Relaxed structures: AuIn2 with Zn on 1 of 7 Au sites

The cell and atoms relaxed within their starting symmetry. The learned potential PET-MAD chose the sites of any additives.

The crystal (Au6In14Zn), relaxed in r2SCAN:
{"group": "R-3", "cell": {"a": 12.279, "c": 11.386}, "sites": [["Au", "18f", 0.048, 0.8098, 0.6675], ["In", "6c", 0, 0, 0.248], ["In", "18f", 0.047, 0.8111, 0.9176], ["In", "18f", 0.0478, 0.8098, 0.4171], ["Zn", "3a", 0, 0, 0]]}
